Relaxed structures: Ru(0001) on ZnWO4(010) (wolframite structure)

The metal film is strained to fit the substrate, and the learned potential PET-MAD placed it. DFT then relaxed the substrate's upper half and the film's two nearest planes, with the rest of the film rigid.

The substrate's slab alone (48 O, 12 W and 12 Zn atoms), relaxed in r2SCAN+rVV10:
72
Lattice="-4.9013 0 0 0.1142 -13.9706 0 0 0 29.4248" pbc="T T F"
O -2.002 -12.769 5.503
O -0.241 -10.504 5.5
O -2.04 -8.113 5.503
O -0.279 -5.847 5.5
O -2.078 -3.456 5.503
O -0.317 -1.19 5.5
Zn -3.553 -13.964 6.032
Zn -3.591 -9.308 6.032
Zn -3.629 -4.651 6.032
W -1.123 -11.633 6.558
W -1.161 -6.977 6.558
W -1.199 -2.32 6.558
O -4.516 -12.67 7.081
O -2.633 -10.606 7.081
O -4.554 -8.013 7.081
O -2.671 -5.949 7.081
O -4.592 -3.357 7.081
O -2.709 -1.292 7.081
O -2.045 -12.655 8.256
O -0.21 -10.627 8.253
O -2.083 -7.998 8.256
O -0.248 -5.97 8.253
O -2.121 -3.341 8.256
O -0.286 -1.313 8.253
W -3.578 -11.645 8.725
W -3.616 -6.988 8.725
W -3.654 -2.331 8.725
Zn -1.148 -9.316 9.477
Zn -1.187 -4.659 9.477
Zn -1.225 -0.002 9.477
O -4.322 -12.837 9.826
O -2.84 -10.447 9.826
O -4.36 -8.18 9.826
O -2.878 -5.79 9.826
O -4.398 -3.523 9.826
O -2.916 -1.134 9.826
O -1.871 -12.837 11.219
O -0.389 -10.447 11.219
O -1.909 -8.18 11.219
O -0.427 -5.79 11.219
O -1.947 -3.523 11.219
O -0.465 -1.134 11.219
Zn -3.599 -9.314 11.568
Zn -3.637 -4.657 11.568
Zn -3.675 -0.001 11.568
W -1.13 -11.642 12.32
W -1.168 -6.985 12.32
W -1.206 -2.328 12.32
O -4.498 -12.658 12.79
O -2.663 -10.629 12.789
O -4.536 -8.001 12.79
O -2.701 -5.973 12.789
O -4.574 -3.344 12.79
O -2.739 -1.316 12.789
O -2.073 -12.677 13.963
O -0.19 -10.613 13.963
O -2.111 -8.02 13.963
O -0.228 -5.957 13.963
O -2.149 -3.364 13.963
O -0.266 -1.3 13.963
W -3.583 -11.647 14.486
W -3.621 -6.99 14.486
W -3.659 -2.333 14.486
Zn -1.151 -9.318 15.011
Zn -1.19 -4.661 15.011
Zn -1.228 -0.004 15.011
O -4.463 -12.779 15.541
O -2.702 -10.513 15.54
O -4.501 -8.122 15.541
O -2.74 -5.856 15.54
O -4.539 -3.465 15.541
O -2.778 -1.2 15.54

The strained film alone (40 Ru atoms), relaxed in r2SCAN+rVV10:
40
Lattice="-4.9013 0 0 0.1142 -13.9706 0 0 0 29.4248" pbc="T T F"
Ru -0.91 -12.805 17.941
Ru -3.373 -11.408 17.941
Ru -0.933 -10.011 17.941
Ru -3.395 -8.614 17.941
Ru -0.956 -7.217 17.941
Ru -3.418 -5.82 17.941
Ru -0.979 -4.423 17.941
Ru -3.441 -3.026 17.941
Ru -1.002 -1.629 17.941
Ru -3.464 -0.232 17.941
Ru -4.188 -12.809 19.931
Ru -1.748 -11.412 19.931
Ru -4.21 -10.015 19.931
Ru -1.771 -8.618 19.931
Ru -4.233 -7.221 19.931
Ru -1.794 -5.824 19.931
Ru -4.256 -4.427 19.931
Ru -1.817 -3.03 19.931
Ru -4.279 -1.633 19.931
Ru -1.84 -0.236 19.931
Ru -0.913 -12.805 21.993
Ru -3.375 -11.407 21.993
Ru -0.936 -10.01 21.993
Ru -3.398 -8.613 21.993
Ru -0.959 -7.216 21.993
Ru -3.421 -5.819 21.993
Ru -0.982 -4.422 21.993
Ru -3.444 -3.025 21.993
Ru -1.004 -1.628 21.993
Ru -3.467 -0.231 21.993
Ru -4.181 -12.805 24.121
Ru -1.741 -11.407 24.121
Ru -4.203 -10.01 24.121
Ru -1.764 -8.613 24.121
Ru -4.226 -7.216 24.121
Ru -1.787 -5.819 24.121
Ru -4.249 -4.422 24.121
Ru -1.81 -3.025 24.121
Ru -4.272 -1.628 24.121
Ru -1.833 -0.231 24.121
